Relaxed point defects in Cd2ZnTe3 (Cc)

Each is one defect in a periodic cell, named by the atoms that it adds and removes. Nearby atoms may have rearranged, and its site needn't be the most stable one. Unless it was free, the lattice is the bulk crystal's, which may come from another functional.

In in place of one Cd atom (Cd15InTe24Zn8, charge +1), loosely relaxed in r2SCAN+rVV10:
48
Lattice="-6.454 6.7708 7.3326 -6.454 -6.7708 7.3326 9.1272 6.7708 7.3512" pbc="T T T"
Te 0.101 1.141 2.814
Cd -1.311 -1.185 3.683
Te -5.202 1.004 6.334
Te -5.208 -3.245 6.458
Te -1.14 -1.143 6.485
Te -1.321 3.523 6.459
Te -5.067 5.626 6.495
Te 2.733 5.635 6.486
Cd -2.567 1.11 7.327
Cd 1.396 3.32 7.326
Zn -2.575 5.73 7.322
Zn 5.23 5.693 7.33
Te -6.486 -1.02 10
Te -2.584 5.765 9.977
Te 5.209 5.754 9.988
Te -2.601 -3.528 10.136
Te -2.446 1.147 10.138
Te -6.489 3.234 10.145
Te 1.266 3.244 10.134
Te 1.477 7.925 10.162
In -7.725 -3.339 10.997
Cd -3.797 -1.154 11.011
Zn -7.768 1.098 11.023
Zn 0.051 1.067 10.998
Cd -3.814 3.449 11.008
Cd 3.94 3.445 10.991
Cd 0.065 5.636 10.992
Zn 3.961 7.813 11.038
Zn -3.818 7.861 11.017
Te -7.74 1.016 13.661
Te 0.033 1.006 13.653
Te -3.85 7.769 13.654
Te -3.867 3.525 13.819
Te 0.174 5.639 13.816
Te 0.01 10.304 13.814
Cd 2.665 1.163 14.637
Cd -1.187 3.333 14.634
Zn 2.659 5.664 14.648
Cd -5.1 1.152 14.679
Cd -8.99 3.336 14.659
Zn -5.097 5.686 14.675
Cd -1.212 7.928 14.667
Cd 2.671 10.096 14.683
Te -5.131 5.756 17.326
Te -1.255 3.254 17.492
Te -1.109 7.92 17.487
Cd -6.379 3.443 18.338
Cd -2.51 5.665 18.368

In in place of one Cd atom (Cd15InTe24Zn8, charge -1), relaxed in r2SCAN+rVV10:
48
Lattice="-6.454 6.7708 7.3326 -6.454 -6.7708 7.3326 9.1272 6.7708 7.3512" pbc="T T T"
Te 0.256 1.057 2.986
Cd -1.255 -1.184 3.664
Cd -1.239 3.367 3.736
Te -5.232 1.09 6.276
Te -5.06 -3.242 6.38
Te -1.13 -1.143 6.495
Te -1.392 3.558 6.531
Te 2.7 5.548 6.464
Te -5.239 6.023 6.655
Zn -6.35 -1.095 7.249
Cd -6.313 3.533 7.25
Cd -2.598 1.123 7.26
Cd 1.296 3.277 7.339
Zn 5.208 5.645 7.276
Zn -2.742 5.72 7.302
Te 5.244 5.786 9.944
Te -6.457 -1.055 9.96
Te -2.533 5.729 9.987
Te -2.491 1.108 10.074
Te -6.498 3.223 10.082
Te 1.336 3.177 10.148
Te 1.47 7.886 10.136
Te -2.57 -3.576 10.155
Zn 0.004 1.006 10.908
Cd 4.049 3.434 10.931
Cd -3.826 -1.195 10.974
Zn -7.69 1.053 10.985
Cd -3.835 3.428 10.958
Cd 0.11 5.567 10.965
Zn 3.975 7.873 10.974
Zn -3.73 7.778 11.113
Te -0.074 0.919 13.514
Te -7.729 0.947 13.641
Te -3.772 7.762 13.746
Te -3.942 3.5 13.776
Te 0.208 5.573 13.784
Te 0.073 10.268 13.828
Cd -1.28 3.265 14.628
Cd -5.104 1.084 14.655
Cd -8.895 3.29 14.672
Zn -5.093 5.687 14.683
Cd -1.109 7.872 14.697
In 1.763 2.549 15.324
Te -5.086 5.72 17.328
Te -1.296 3.31 17.508
Te -1.065 7.851 17.505
Cd -6.359 3.426 18.348
Cd -2.501 5.639 18.583

In in place of one Cd atom (Cd31InTe48Zn16, atomic moments summing to 0.6 μB), relaxed in r2SCAN+rVV10:
96
Lattice="5.1173 0 -14.6745 -15.5812 0 -0.0186 -7.7906 13.5416 -0.0093" pbc="T T T"
Cd -10.467 1.141 -14.69
Cd -2.681 1.158 -14.681
Cd -6.551 3.329 -14.686
Cd 1.234 3.327 -14.674
Cd -14.369 7.92 -14.694
Cd -6.574 7.925 -14.678
Te -2.699 5.758 -12.052
Te -10.375 5.957 -12.125
Te -14.372 12.517 -12.069
Te -6.592 12.543 -12.053
Te -10.3 1.021 -11.889
Te -2.59 1.145 -11.875
Te -6.618 3.243 -11.879
Te 1.085 3.242 -11.866
Te -14.223 7.915 -11.878
Te -6.435 7.938 -11.872
Te -2.699 9.983 -11.883
Te -10.489 10.077 -11.89
In -11.686 3.492 -11.09
Zn -7.812 1.054 -11.02
Zn -0.107 1.058 -11.02
Cd -3.941 3.451 -11.018
Cd -7.812 5.643 -11.008
Cd -0.085 5.654 -10.983
Zn -3.95 7.84 -11.034
Zn -11.719 7.924 -11.035
Cd -15.617 10.209 -11.023
Cd -7.823 10.23 -11.011
Cd -3.978 12.328 -11.006
Cd -11.772 12.414 -11.008
Te -7.858 1.013 -8.37
Te -0.095 1.011 -8.367
Te -11.757 7.784 -8.381
Te -3.971 7.778 -8.378
Te -11.808 3.507 -8.154
Te -3.997 3.524 -8.208
Te -15.523 5.639 -8.194
Te -7.732 5.637 -8.194
Te -15.68 10.294 -8.215
Te -7.883 10.297 -8.203
Te -19.415 12.394 -8.211
Te -11.626 12.41 -8.198
Cd -9.113 3.326 -7.352
Zn -5.231 5.694 -7.36
Cd -13.005 10.101 -7.361
Zn -16.916 12.466 -7.374
Zn -9.129 12.462 -7.358
Cd -13.059 1.112 -7.328
Cd -5.237 1.153 -7.328
Cd -1.333 3.332 -7.332
Zn -13.024 5.7 -7.349
Cd -16.937 7.922 -7.34
Cd -9.136 7.927 -7.336
Cd -5.211 10.088 -7.345
Te -13.039 5.767 -4.701
Te -5.243 5.764 -4.708
Te -16.936 12.537 -4.72
Te -9.145 12.534 -4.705
Te -13.055 10.036 -4.555
Te -12.911 1.131 -4.516
Te -5.113 1.146 -4.52
Te -9.167 3.251 -4.542
Te -1.377 3.25 -4.523
Te -16.8 7.914 -4.531
Te -9.008 7.911 -4.527
Te -5.268 10.012 -4.539
Zn -10.406 1.081 -3.699
Zn -2.616 1.079 -3.684
Cd -14.284 3.443 -3.674
Cd -6.495 3.451 -3.685
Cd -10.415 5.625 -3.669
Cd -2.625 5.627 -3.655
Zn -6.509 7.846 -3.697
Zn -14.291 7.871 -3.714
Cd -18.179 10.219 -3.692
Cd -10.386 10.217 -3.68
Cd -14.315 12.403 -3.682
Cd -6.524 12.38 -3.664
Te -14.297 7.822 -1.077
Te -10.422 1.018 -1.042
Te -2.63 1.019 -1.028
Te -6.527 7.782 -1.044
Te -14.343 3.531 -0.864
Te -6.55 3.529 -0.88
Te -18.071 5.632 -0.865
Te -10.288 5.636 -0.86
Te -18.235 10.295 -0.887
Te -10.446 10.301 -0.875
Te -21.97 12.394 -0.879
Te -14.18 12.416 -0.876
Zn -15.552 5.738 -0.075
Zn -7.786 5.695 -0.03
Cd -15.564 10.11 -0.025
Cd -7.778 10.092 -0.014
Zn -19.472 12.468 -0.047
Zn -11.685 12.469 -0.032

B in place of one Cd atom (BCd15Te24Zn8, charge -1), loosely relaxed in r2SCAN+rVV10:
48
Lattice="-6.454 6.7708 7.3326 -6.454 -6.7708 7.3326 9.1272 6.7708 7.3512" pbc="T T T"
Te 0.237 1.13 2.585
Cd -1.187 -1.067 3.576
Cd -1.208 3.309 3.592
Te -5.238 0.979 6.316
Te -1.119 -1.122 6.412
Te -1.368 3.518 6.415
Te 2.728 5.584 6.468
Te -5.316 -3.561 6.591
Te -5.129 5.936 6.598
Cd -2.594 -3.398 7.22
Zn -6.411 -1.226 7.311
Cd -2.579 1.127 7.288
Cd 1.306 3.302 7.318
Cd -6.336 3.446 7.268
Zn -2.614 5.683 7.29
Zn 5.232 5.73 7.323
B -6.501 -5.651 7.41
Te -6.462 -1.059 9.976
Te 5.228 5.724 10.013
Te -2.563 5.759 9.973
Te -2.57 -3.535 10.076
Te -2.462 1.138 10.109
Te -6.48 3.248 10.098
Te 1.453 7.884 10.145
Te 1.315 3.212 10.153
Cd -3.811 -1.175 10.972
Zn -7.688 1.066 10.985
Cd -3.817 3.445 10.983
Cd 0.069 5.581 11.006
Zn 3.965 7.824 11.007
Zn -3.843 7.862 11.01
Zn 0.001 1.084 11.095
Cd 3.986 3.409 11.137
Te -7.735 1.008 13.644
Te 0.159 0.963 13.704
Te -3.793 7.776 13.684
Te -3.873 3.515 13.806
Te 0.187 5.551 13.836
Te 0.06 10.299 13.82
Cd -5.093 1.123 14.649
Cd -1.195 3.197 14.66
Zn -5.086 5.697 14.681
Cd -1.146 7.898 14.672
Te -5.13 5.779 17.349
Te -1.279 3.257 17.515
Te -1.071 7.904 17.502
Cd -6.374 3.437 18.333
Cd -2.492 5.653 18.461

B in place of one Cd atom (BCd15Te24Zn8, atomic moments summing to 0.6 μB), loosely relaxed in r2SCAN+rVV10:
48
Lattice="-6.454 6.7708 7.3326 -6.454 -6.7708 7.3326 9.1272 6.7708 7.3512" pbc="T T T"
Te 0.113 1.138 2.438
Cd -1.239 -1.112 3.566
Te -1.176 -1.157 6.406
Te -5.192 0.961 6.366
Te -1.383 3.566 6.419
Te 2.821 5.654 6.498
Te -5.39 -3.62 6.597
Te -5.232 5.984 6.6
Cd -6.41 3.388 7.3
Cd 1.321 3.385 7.296
Zn -2.626 5.763 7.31
B -6.439 -5.642 7.375
Cd -2.511 1.144 7.353
Zn 5.338 5.725 7.397
Te -6.445 -1.038 9.992
Te -2.585 5.76 9.967
Te -2.599 -3.517 10.092
Te -6.459 3.245 10.118
Te 1.292 3.242 10.134
Te 5.188 5.712 10.068
Te -2.362 1.139 10.189
Te 1.46 7.901 10.163
Cd -7.706 -3.387 10.917
Zn -3.888 7.862 10.899
Cd -3.793 -1.137 11.01
Zn -7.719 1.073 10.953
Cd -3.787 3.423 11.009
Cd 0.055 5.614 11.004
Zn 0.125 1.085 11.131
Cd 3.939 3.36 11.088
Zn 3.951 7.832 11.062
Te -7.727 1.016 13.616
Te -3.928 7.802 13.581
Te 0.394 1.012 13.841
Te -3.821 3.524 13.83
Te 0.153 5.61 13.831
Te 0.026 10.292 13.812
Cd -9.059 3.309 14.598
Zn -5.127 5.684 14.64
Cd -1.284 7.916 14.621
Cd -5.086 1.145 14.665
Cd -1.138 3.262 14.735
Zn 2.646 5.585 14.694
Te -5.147 5.773 17.321
Te -1.092 7.899 17.454
Te -1.312 3.276 17.565
Cd -6.381 3.442 18.321
Cd -2.542 5.692 18.42

B in place of one Cd atom (BCd31Te48Zn16, charge +1), relaxed in r2SCAN+rVV10:
96
Lattice="5.1173 0 -14.6745 -15.5812 0 -0.0186 -7.7906 13.5416 -0.0093" pbc="T T T"
Cd -2.656 1.141 -14.658
Cd -14.379 7.944 -14.694
Cd -10.466 10.051 -14.69
Cd -10.535 1.214 -14.608
Cd 1.305 3.332 -14.598
Zn -10.52 5.556 -14.643
Te -2.626 5.752 -12.025
Te -6.585 12.506 -12.037
Te -14.431 12.615 -12.037
Te -6.583 3.269 -11.9
Te -10.707 5.376 -11.873
Te -14.245 7.935 -11.877
Te -6.49 7.851 -11.87
Te -10.534 9.916 -11.873
Te -2.735 10.079 -11.875
Te -2.434 1.157 -11.839
Te -10.561 1.516 -11.726
Te 1.606 3.273 -11.72
Zn 0.094 1.088 -10.955
Zn -7.91 1.197 -11.006
B -11.75 3.423 -11.008
Cd -3.898 3.429 -11.014
Cd -7.935 5.565 -11.014
Cd 0.024 5.612 -10.984
Zn -11.783 7.741 -10.984
Zn -3.953 7.849 -11.027
Cd -7.853 10.179 -11.017
Cd -15.631 10.256 -11.027
Cd -11.736 12.394 -11.033
Cd -3.967 12.479 -10.999
Te -11.775 3.505 -8.671
Te -7.875 1.003 -8.373
Te -11.758 7.783 -8.352
Te -3.981 7.79 -8.366
Te -0.068 1.021 -8.328
Te -4.013 3.513 -8.207
Te -15.551 5.61 -8.201
Te -7.73 5.642 -8.213
Te -15.678 10.289 -8.218
Te -7.899 10.302 -8.21
Te -19.399 12.385 -8.218
Te -11.623 12.389 -8.213
Cd -9.146 3.337 -7.461
Zn -13.034 5.67 -7.486
Cd -12.982 1.166 -7.447
Zn -5.228 5.692 -7.356
Zn -16.911 12.452 -7.359
Cd -5.237 1.133 -7.329
Cd -1.363 3.314 -7.303
Cd -16.94 7.932 -7.333
Cd -9.118 7.923 -7.328
Cd -13.022 10.103 -7.316
Cd -5.238 10.096 -7.323
Zn -9.135 12.454 -7.329
Te -13.036 5.706 -4.798
Te -5.284 5.758 -4.702
Te -16.942 12.528 -4.714
Te -9.168 12.535 -4.682
Te -12.885 1.163 -4.62
Te -9.207 3.253 -4.629
Te -5.14 1.133 -4.513
Te -1.403 3.24 -4.502
Te -16.818 7.902 -4.521
Te -9.011 7.919 -4.526
Te -13.096 9.972 -4.507
Te -5.297 10.056 -4.511
Zn -10.406 1.087 -3.709
Zn -2.648 1.076 -3.658
Cd -14.299 3.429 -3.718
Cd -6.549 3.439 -3.669
Cd -10.426 5.627 -3.7
Cd -2.662 5.619 -3.675
Zn -14.319 7.775 -3.67
Zn -6.511 7.86 -3.685
Cd -18.2 10.223 -3.679
Cd -10.417 10.208 -3.673
Cd -14.319 12.376 -3.665
Cd -6.531 12.451 -3.651
Te -10.4 1.015 -1.052
Te -2.666 0.997 -0.998
Te -14.361 7.681 -0.973
Te -6.537 7.792 -1.03
Te -14.324 3.491 -0.894
Te -18.097 5.642 -0.867
Te -10.255 5.629 -0.885
Te -18.257 10.323 -0.866
Te -10.461 10.275 -0.859
Te -6.492 3.514 -0.825
Te -14.2 12.366 -0.846
Te -22.006 12.482 -0.825
Cd -11.641 3.331 -0.041
Zn -7.757 5.678 -0.011
Cd -11.703 7.888 -0.017
Cd -7.777 10.122 -0.021
Zn -11.706 12.435 -0.019
Zn -19.49 12.5 -0.023

Mn in place of one Cd atom (Cd15MnTe24Zn8, charge +3, atomic moments summing to 3.8 μB), relaxed in r2SCAN+rVV10:
48
Lattice="-6.454 6.7708 7.3326 -6.454 -6.7708 7.3326 9.1272 6.7708 7.3512" pbc="T T T"
Te 0.14 1.134 2.716
Cd -1.261 -1.163 3.613
Te -5.174 0.996 6.312
Te -1.168 -1.147 6.442
Te -1.34 3.536 6.439
Te -5.292 -3.333 6.537
Te -5.129 5.716 6.545
Te 2.763 5.657 6.494
Zn -6.44 -1.067 7.317
Cd -2.516 1.147 7.324
Cd -6.422 3.302 7.301
Cd 1.357 3.37 7.312
Zn -2.56 5.707 7.322
Zn 5.275 5.666 7.353
Te -6.459 -1.007 9.983
Te -2.575 5.746 9.986
Te 5.198 5.74 10.021
Te -2.601 -3.518 10.138
Te -6.485 3.235 10.13
Te 1.291 3.265 10.142
Te -2.414 1.135 10.154
Te 1.45 7.907 10.172
Cd -7.701 -3.322 10.944
Cd -3.811 -1.139 10.997
Zn -7.719 1.071 10.98
Zn 0.096 1.085 10.978
Cd -3.798 3.424 10.992
Cd 3.962 3.416 11.031
Cd 0.064 5.629 11.025
Zn -3.795 7.845 10.989
Zn 3.958 7.837 11.002
Te -7.758 1.014 13.646
Te -3.898 7.79 13.649
Te 0.116 1 13.684
Te -3.859 3.507 13.819
Te 0.008 10.269 13.832
Te 0.171 5.636 13.854
Cd -9 3.329 14.645
Zn -5.11 5.669 14.635
Cd -5.113 1.146 14.676
Mn 2.644 1.145 14.697
Cd -1.168 3.326 14.696
Cd -1.26 7.906 14.682
Te -5.149 5.748 17.313
Te -1.286 3.252 17.525
Te -1.104 7.902 17.519
Cd -6.371 3.435 18.338
Cd -2.523 5.638 18.36

Mn in place of one Cd atom (Cd15MnTe24Zn8, charge +1, atomic moments summing to 3.8 μB), relaxed in r2SCAN+rVV10:
48
Lattice="-6.454 6.7708 7.3326 -6.454 -6.7708 7.3326 9.1272 6.7708 7.3512" pbc="T T T"
Te 0.064 1.226 2.854
Cd -1.263 -1.144 3.647
Te -5.198 0.992 6.339
Te -5.224 -3.253 6.449
Te -1.35 3.535 6.398
Te -1.14 -1.145 6.476
Te -5.077 5.639 6.512
Te 2.725 5.636 6.468
Cd -6.464 -5.611 7.348
Zn -6.451 -1.107 7.34
Cd -2.538 1.141 7.31
Cd -6.436 3.318 7.338
Cd 1.344 3.333 7.291
Zn -2.563 5.707 7.314
Zn 5.227 5.695 7.324
Te -6.532 -1.098 10.016
Te 5.21 5.747 9.989
Te -2.591 5.764 9.977
Te -2.599 -3.522 10.129
Te -2.44 1.125 10.134
Te 1.252 3.255 10.117
Te -6.479 3.238 10.155
Te 1.472 7.926 10.163
Mn -7.744 -3.333 11.017
Cd -3.855 -1.154 10.973
Zn -7.72 1.065 10.995
Zn 0.063 1.067 10.994
Cd -3.791 3.433 11.007
Cd 3.936 3.434 10.973
Cd 0.058 5.648 11
Zn 3.97 7.826 11.028
Zn -3.852 7.862 10.973
Te -3.862 7.783 13.638
Te -7.747 1.018 13.654
Te 0.03 1.017 13.66
Te -3.848 3.525 13.833
Te 0.176 5.639 13.83
Te 0.011 10.299 13.819
Cd -8.996 3.339 14.643
Cd -5.105 1.152 14.672
Cd -1.169 3.338 14.709
Zn -5.092 5.69 14.666
Cd -1.224 7.925 14.675
Te -5.115 5.756 17.329
Te -1.102 7.912 17.5
Te -1.201 3.237 17.551
Cd -6.377 3.45 18.335
Cd -2.478 5.623 18.368

Mn in place of one Cd atom (Cd15MnTe24Zn8, charge -1, atomic moments summing to 3.8 μB), relaxed in r2SCAN+rVV10:
48
Lattice="-6.454 6.7708 7.3326 -6.454 -6.7708 7.3326 9.1272 6.7708 7.3512" pbc="T T T"
Te 0.086 1.225 2.862
Cd -1.26 -1.139 3.62
Te -5.197 0.995 6.321
Te -1.34 3.539 6.379
Te -5.227 -3.249 6.456
Te -1.161 -1.14 6.462
Te -5.074 5.64 6.48
Te 2.734 5.63 6.477
Cd -2.543 1.168 7.305
Cd -6.427 3.323 7.337
Cd 1.31 3.335 7.307
Zn -2.569 5.681 7.317
Zn 5.234 5.698 7.333
Cd -6.46 -5.622 7.37
Zn -6.456 -1.086 7.359
Te -6.514 -1.076 10.016
Te -2.58 5.759 9.977
Te 5.204 5.77 9.989
Te -2.619 -3.526 10.137
Te -2.437 1.136 10.132
Te -6.487 3.228 10.147
Te 1.274 3.246 10.131
Te 1.463 7.926 10.157
Mn -7.667 -3.321 10.988
Cd -3.859 -1.138 10.98
Zn -7.731 1.061 10.993
Zn 0.055 1.065 11.005
Cd -3.81 3.437 11
Cd 3.962 3.441 10.985
Cd 0.057 5.635 11.006
Zn -3.861 7.839 10.991
Zn 3.971 7.884 11.006
Te -7.755 1.008 13.656
Te 0.033 1.024 13.663
Te -3.862 7.785 13.656
Te -3.86 3.53 13.829
Te 0.174 5.626 13.827
Te 0.016 10.296 13.816
Cd -5.116 1.15 14.671
Cd -9.001 3.335 14.651
Zn -5.125 5.693 14.666
Cd -1.224 7.915 14.681
Cd -1.196 3.335 14.751
Te -5.136 5.752 17.323
Te -1.111 7.895 17.501
Te -1.109 3.231 17.561
Cd -6.402 3.445 18.328
Cd -2.483 5.565 18.324

Mn in place of one Cd atom (Cd15MnTe24Zn8, atomic moments summing to 4.5 μB), relaxed in r2SCAN+rVV10:
48
Lattice="-6.454 6.7708 7.3326 -6.454 -6.7708 7.3326 9.1272 6.7708 7.3512" pbc="T T T"
Te 0.08 1.218 2.843
Cd -1.261 -1.139 3.648
Te -5.199 0.992 6.337
Te -1.333 3.543 6.403
Te -5.22 -3.248 6.451
Te -1.146 -1.139 6.474
Te -5.073 5.637 6.498
Te 2.731 5.635 6.471
Cd -6.462 -5.611 7.346
Zn -6.462 -1.103 7.348
Cd -2.54 1.158 7.308
Cd -6.439 3.321 7.336
Cd 1.335 3.336 7.305
Zn -2.566 5.701 7.319
Zn 5.226 5.696 7.33
Te -6.513 -1.083 10.012
Te 5.215 5.75 9.991
Te -2.586 5.765 9.977
Te -2.593 -3.523 10.132
Te -2.44 1.133 10.131
Te -6.483 3.239 10.149
Te 1.269 3.245 10.125
Te 1.469 7.915 10.158
Mn -7.739 -3.327 11.009
Cd -3.847 -1.151 10.979
Zn -7.722 1.064 10.998
Zn 0.056 1.068 11.003
Cd -3.803 3.438 11.005
Cd 3.95 3.432 10.983
Cd 0.056 5.629 11.004
Zn 3.962 7.832 11.028
Zn -3.853 7.86 10.982
Te -3.857 7.786 13.643
Te -7.748 1.018 13.655
Te 0.032 1.017 13.661
Te -3.859 3.529 13.824
Te 0.173 5.629 13.825
Te 0.013 10.299 13.818
Cd -8.998 3.34 14.65
Cd -5.109 1.153 14.671
Cd -1.193 3.332 14.714
Zn -5.103 5.696 14.665
Cd -1.222 7.919 14.674
Te -5.119 5.756 17.326
Te -1.206 3.231 17.535
Te -1.098 7.904 17.496
Cd -6.376 3.444 18.336
Cd -2.483 5.609 18.355

Mn in place of one Cd atom (Cd15MnTe24Zn8, charge +2, atomic moments summing to 4.5 μB), relaxed in r2SCAN+rVV10:
48
Lattice="-6.454 6.7708 7.3326 -6.454 -6.7708 7.3326 9.1272 6.7708 7.3512" pbc="T T T"
Te 0.07 1.218 2.86
Cd -1.264 -1.142 3.646
Te -5.202 0.995 6.334
Te -1.353 3.536 6.4
Te -5.225 -3.257 6.464
Te -1.143 -1.144 6.481
Te -5.082 5.641 6.513
Te 2.723 5.629 6.484
Zn -6.445 -1.103 7.332
Cd -2.537 1.143 7.305
Cd -6.432 3.319 7.324
Cd 1.338 3.33 7.305
Zn -2.559 5.709 7.306
Zn 5.236 5.697 7.322
Cd -6.467 -5.614 7.353
Te -6.526 -1.09 10.011
Te 5.205 5.741 9.993
Te -2.595 5.764 9.974
Te -2.602 -3.517 10.14
Te -2.444 1.122 10.134
Te 1.252 3.256 10.132
Te -6.487 3.243 10.15
Te 1.47 7.925 10.168
Mn -7.733 -3.331 11.01
Cd -3.856 -1.149 10.983
Zn -7.71 1.067 10.981
Zn 0.065 1.067 10.988
Cd -3.789 3.431 10.993
Cd 3.938 3.433 10.985
Cd 0.055 5.648 10.998
Zn 3.978 7.829 11.017
Zn -3.845 7.86 10.972
Te -3.864 7.787 13.642
Te -7.752 1.023 13.651
Te 0.026 1.017 13.658
Te -3.859 3.523 13.824
Te 0.174 5.638 13.833
Te 0.004 10.295 13.825
Cd -8.99 3.342 14.647
Cd -5.102 1.15 14.668
Cd -1.175 3.337 14.703
Zn -5.087 5.691 14.66
Cd -1.223 7.919 14.68
Te -5.118 5.754 17.332
Te -1.201 3.237 17.547
Te -1.103 7.913 17.511
Cd -6.372 3.447 18.329
Cd -2.474 5.619 18.364

Bi in place of one Cd atom (BiCd15Te24Zn8, charge -1), loosely relaxed in r2SCAN+rVV10:
48
Lattice="-6.454 6.7708 7.3326 -6.454 -6.7708 7.3326 9.1272 6.7708 7.3512" pbc="T T T"
Te 0.143 1.281 2.864
Cd -1.052 -1.117 3.5
Te -5.165 1.074 6.24
Te -5.169 -3.279 6.436
Te -1.146 -1.112 6.387
Te -5.009 5.613 6.473
Te 2.784 5.643 6.456
Te -1.294 3.56 6.691
Zn -6.312 -1.086 7.269
Cd -2.555 1.104 7.336
Cd 1.448 3.336 7.343
Zn 5.271 5.703 7.332
Cd -6.36 -5.662 7.433
Cd -6.383 3.355 7.463
Zn -2.55 5.742 7.504
Te -6.118 -0.623 9.82
Te 5.323 5.826 9.978
Te -2.535 -3.606 10.146
Te -2.63 5.695 10.12
Te 1.43 7.838 10.141
Te -2.416 1.223 10.164
Te -6.708 3.111 10.199
Te 1.365 3.283 10.158
Cd -4.071 3.401 10.924
Cd -3.644 -1.196 10.96
Zn 0.058 1.166 11.023
Cd 4.045 3.557 10.99
Cd 0.021 5.581 11.035
Zn -3.884 7.812 10.988
Zn 3.938 7.818 10.963
Cd 0.115 10.163 11.017
Bi -8.094 -2.583 11.118
Zn -8.361 0.072 11.387
Te 0.113 1.023 13.674
Te -3.827 7.773 13.663
Te -7.766 1.021 13.769
Te -3.904 3.537 13.759
Te 0.076 10.307 13.821
Te 0.262 5.628 13.85
Cd -1.208 3.339 14.566
Zn -5.14 5.699 14.65
Cd -1.168 7.915 14.63
Cd -5.079 1.147 14.65
Cd -8.967 3.409 14.674
Te -5.305 5.787 17.299
Te -1.636 3.338 17.353
Te -1.226 7.945 17.449
Cd -2.715 5.748 18.347

Bi in place of one Cd atom (BiCd31Te48Zn16, charge +1), relaxed in r2SCAN+rVV10:
96
Lattice="5.1173 0 -14.6745 -15.5812 0 -0.0186 -7.7906 13.5416 -0.0093" pbc="T T T"
Cd -2.658 1.143 -14.668
Cd -6.435 3.34 -14.654
Cd 1.185 3.404 -14.651
Zn -10.485 5.77 -14.678
Cd -14.371 7.912 -14.674
Cd -6.582 7.928 -14.668
Cd -2.69 10.02 -14.658
Cd -10.455 10.091 -14.675
Zn -14.251 12.459 -14.663
Te -10.461 5.779 -12.043
Te -2.679 5.768 -12.048
Te -14.347 12.519 -12.033
Te -6.592 12.53 -12.047
Te -2.547 1.143 -11.861
Te -6.581 3.261 -11.858
Te 1.174 3.253 -11.857
Te -14.23 7.905 -11.872
Te -6.44 7.921 -11.865
Te -10.488 10.017 -11.875
Te -2.69 10.009 -11.859
Te -10.322 1.143 -11.703
Zn -7.745 1.077 -10.987
Zn -0.058 1.076 -11.018
Cd -11.759 3.516 -10.994
Cd -3.902 3.457 -11.004
Cd -7.834 5.642 -10.997
Cd -0.067 5.633 -10.992
Zn -3.948 7.841 -11.026
Zn -11.738 7.861 -11.028
Cd -15.597 10.202 -11.007
Cd -7.824 10.214 -11.005
Cd -3.998 12.333 -10.978
Cd -11.715 12.39 -11.009
Te -7.85 1.012 -8.354
Te -0.075 1.014 -8.369
Te -11.754 7.788 -8.383
Te -3.961 7.779 -8.377
Te -11.775 3.527 -8.191
Te -3.98 3.534 -8.203
Te -15.514 5.635 -8.205
Te -7.723 5.64 -8.193
Te -15.675 10.295 -8.21
Te -7.884 10.299 -8.203
Te -19.416 12.397 -8.197
Te -11.617 12.397 -8.204
Cd -13.033 1.148 -7.359
Cd -5.212 1.152 -7.36
Zn -13.017 5.705 -7.376
Zn -5.226 5.698 -7.363
Cd -16.923 7.918 -7.355
Cd -13.003 10.096 -7.356
Cd -5.216 10.079 -7.351
Zn -16.913 12.461 -7.373
Zn -9.124 12.467 -7.372
Cd -9.097 3.335 -7.341
Cd -1.311 3.331 -7.347
Cd -9.132 7.927 -7.347
Te -13.035 5.781 -4.728
Te -5.252 5.765 -4.711
Te -16.937 12.536 -4.72
Te -9.164 12.529 -4.716
Te -5.149 1.138 -4.552
Te -12.898 1.141 -4.539
Te -9.172 3.247 -4.535
Te -1.392 3.251 -4.533
Te -16.796 7.916 -4.543
Te -9.004 7.906 -4.536
Te -13.07 10.019 -4.548
Te -5.261 10.004 -4.545
Zn -2.654 1.079 -3.757
Cd -14.287 3.455 -3.763
Cd -6.522 12.387 -3.754
Zn -10.4 1.076 -3.699
Cd -6.498 3.453 -3.69
Cd -10.415 5.624 -3.684
Cd -2.631 5.641 -3.684
Zn -6.511 7.846 -3.695
Zn -14.303 7.852 -3.704
Cd -18.173 10.221 -3.692
Cd -10.399 10.198 -3.703
Cd -14.316 12.389 -3.68
Te -2.834 1.021 -1.088
Te -10.4 1.009 -1.042
Te -14.315 7.807 -1.049
Te -6.516 7.763 -1.043
Te -6.578 3.523 -0.883
Te -14.217 3.691 -0.927
Te -18.071 5.644 -0.883
Te -10.268 5.668 -0.873
Te -18.223 10.272 -0.881
Te -10.448 10.291 -0.888
Te -21.87 12.257 -0.924
Te -14.204 12.389 -0.869
Bi -15.572 1.156 -0.022
Zn -7.786 5.695 -0.021
Zn -11.726 12.405 -0.013
